Relaxed crystal structures

Ho2Fe2Si2C (C2/m), relaxed in r2SCAN:
{"group": "C2/m", "cell": {"a": 10.638, "b": 3.913, "c": 6.756, "beta": 130.08}, "sites": [["Ho", "4i", 0.4414, 0, 0.7081], ["Fe", "4i", 0.2016, 0, 0.0988], ["Si", "4i", 0.1575, 0, 0.7111], ["C", "2a", 0, 0, 0]]}

HoFe2SiC (Cmcm), relaxed in r2SCAN:
{"group": "Cmcm", "cell": {"a": 3.574, "b": 10.651, "c": 7.029}, "sites": [["Ho", "4c", 0, 0.5415, 0.25], ["Fe", "8f", 0, 0.8337, 0.0547], ["Si", "4c", 0, 0.2661, 0.25], ["C", "4a", 0, 0, 0]]}

HoMnFeSi2 (Cccm), relaxed in r2SCAN:
{"group": "Cccm", "cell": {"a": 10.444, "b": 5.401, "c": 5.435}, "sites": [["Ho", "4e", 0.25, 0.25, 0], ["Mn", "4a", 0, 0, 0.25], ["Fe", "4b", 0, 0.5, 0.25], ["Si", "8l", 0.1342, 0.7499, 0]]}

HoMnFeSiC (C2/m), relaxed in r2SCAN:
{"group": "C2/m", "cell": {"a": 10.559, "b": 3.779, "c": 6.835, "beta": 87.65}, "sites": [["Ho", "4i", 0.5466, 0, 0.2442], ["Fe", "4i", 0.8362, 0, 0.0682], ["Mn", "4i", 0.8299, 0, 0.4378], ["Si", "4i", 0.2666, 0, 0.2248], ["C", "2a", 0, 0, 0], ["C", "2c", 0, 0, 0.5]]}

HoMnFeGeC (C2/m), relaxed in r2SCAN:
{"group": "C2/m", "cell": {"a": 10.739, "b": 3.818, "c": 6.994, "beta": 88.31}, "sites": [["Ho", "4i", 0.5438, 0, 0.243], ["Fe", "4i", 0.8383, 0, 0.067], ["Mn", "4i", 0.833, 0, 0.4363], ["Ge", "4i", 0.2633, 0, 0.2318], ["C", "2a", 0, 0, 0], ["C", "2c", 0, 0, 0.5]]}

HoMnFeGaC (C2/m), relaxed in r2SCAN:
{"group": "C2/m", "cell": {"a": 10.903, "b": 3.742, "c": 7.186, "beta": 88.83}, "sites": [["Ho", "4i", 0.5403, 0, 0.244], ["Fe", "4i", 0.8376, 0, 0.0606], ["Mn", "4i", 0.8335, 0, 0.4392], ["Ga", "4i", 0.2609, 0, 0.2375], ["C", "2a", 0, 0, 0], ["C", "2c", 0, 0, 0.5]]}

HoMnFeCP (C2/m), relaxed in r2SCAN:
{"group": "C2/m", "cell": {"a": 10.582, "b": 3.681, "c": 6.8, "beta": 88.05}, "sites": [["Ho", "4i", 0.5418, 0, 0.2491], ["Fe", "4i", 0.8345, 0, 0.0609], ["Mn", "4i", 0.8291, 0, 0.4435], ["P", "4i", 0.2645, 0, 0.2314], ["C", "2a", 0, 0, 0], ["C", "2c", 0, 0, 0.5]]}

Ho2Fe2Ge2C (C2/m), relaxed in r2SCAN:
{"group": "C2/m", "cell": {"a": 10.733, "b": 3.906, "c": 6.877, "beta": 127.67}, "sites": [["Ho", "4i", 0.4408, 0, 0.7126], ["Fe", "4i", 0.1968, 0, 0.0844], ["Ge", "4i", 0.156, 0, 0.6915], ["C", "2a", 0, 0, 0]]}

SmHoMn2Fe2Ge2C2 (Cm), relaxed in r2SCAN:
{"group": "Cm", "cell": {"a": 10.833, "b": 3.834, "c": 7.095, "beta": 89.16}, "sites": [["Ho", "2a", 0.544, 0, 0.244], ["Sm", "2a", 0.4571, 0, 0.7564], ["Fe", "2a", 0.8363, 0, 0.0661], ["Fe", "2a", 0.1636, 0, 0.9384], ["Mn", "2a", 0.8353, 0, 0.4347], ["Mn", "2a", 0.1665, 0, 0.5614], ["Ge", "2a", 0.2644, 0, 0.2391], ["Ge", "2a", 0.7379, 0, 0.7601], ["C", "2a", 0.0002, 0, 0.0072], ["C", "2a", 0.0015, 0, 0.4929]]}

Ho2Fe2Ge2N (C2/m), relaxed in r2SCAN:
{"group": "C2/m", "cell": {"a": 10.592, "b": 3.72, "c": 6.972, "beta": 124.84}, "sites": [["Ho", "4i", 0.439, 0, 0.7239], ["Fe", "4i", 0.2047, 0, 0.0729], ["Ge", "4i", 0.1436, 0, 0.6624], ["N", "2a", 0, 0, 0]]}

Ho2Mn2Fe2Si2CN (C2/m), relaxed in r2SCAN:
{"group": "C2/m", "cell": {"a": 10.673, "b": 3.721, "c": 6.852, "beta": 87.71}, "sites": [["Ho", "4i", 0.5452, 0, 0.2487], ["Fe", "4i", 0.8378, 0, 0.0627], ["Mn", "4i", 0.8304, 0, 0.4392], ["Si", "4i", 0.2686, 0, 0.2201], ["C", "2a", 0, 0, 0], ["N", "2c", 0, 0, 0.5]]}

Ho2Mn2Fe2Ge2CN (C2/m), relaxed in r2SCAN:
{"group": "C2/m", "cell": {"a": 11.21, "b": 3.573, "c": 7.172, "beta": 89.46}, "sites": [["Ho", "4i", 0.5356, 0, 0.2517], ["Fe", "4i", 0.8402, 0, 0.0495], ["Mn", "4i", 0.838, 0, 0.4449], ["Ge", "4i", 0.2616, 0, 0.2404], ["C", "2a", 0, 0, 0], ["N", "2c", 0, 0, 0.5]]}

Ho2Fe2Sn2C (C2/m), no spin, relaxed in r2SCAN:
{"group": "C2/m", "cell": {"a": 11.101, "b": 4.059, "c": 7.132, "beta": 127.28}, "sites": [["Ho", "4i", 0.4581, 0, 0.7377], ["Fe", "4i", 0.1811, 0, 0.0719], ["Sn", "4i", 0.167, 0, 0.7015], ["C", "2a", 0, 0, 0]]}

Ho2Mn2Fe2Si2BC (C2/m), relaxed in r2SCAN:
{"group": "C2/m", "cell": {"a": 10.613, "b": 3.758, "c": 6.984, "beta": 88.8}, "sites": [["Ho", "4i", 0.5422, 0, 0.2589], ["Fe", "4i", 0.8254, 0, 0.062], ["Mn", "4i", 0.8311, 0, 0.4342], ["Si", "4i", 0.2632, 0, 0.2401], ["B", "2a", 0, 0, 0], ["C", "2c", 0, 0, 0.5]]}
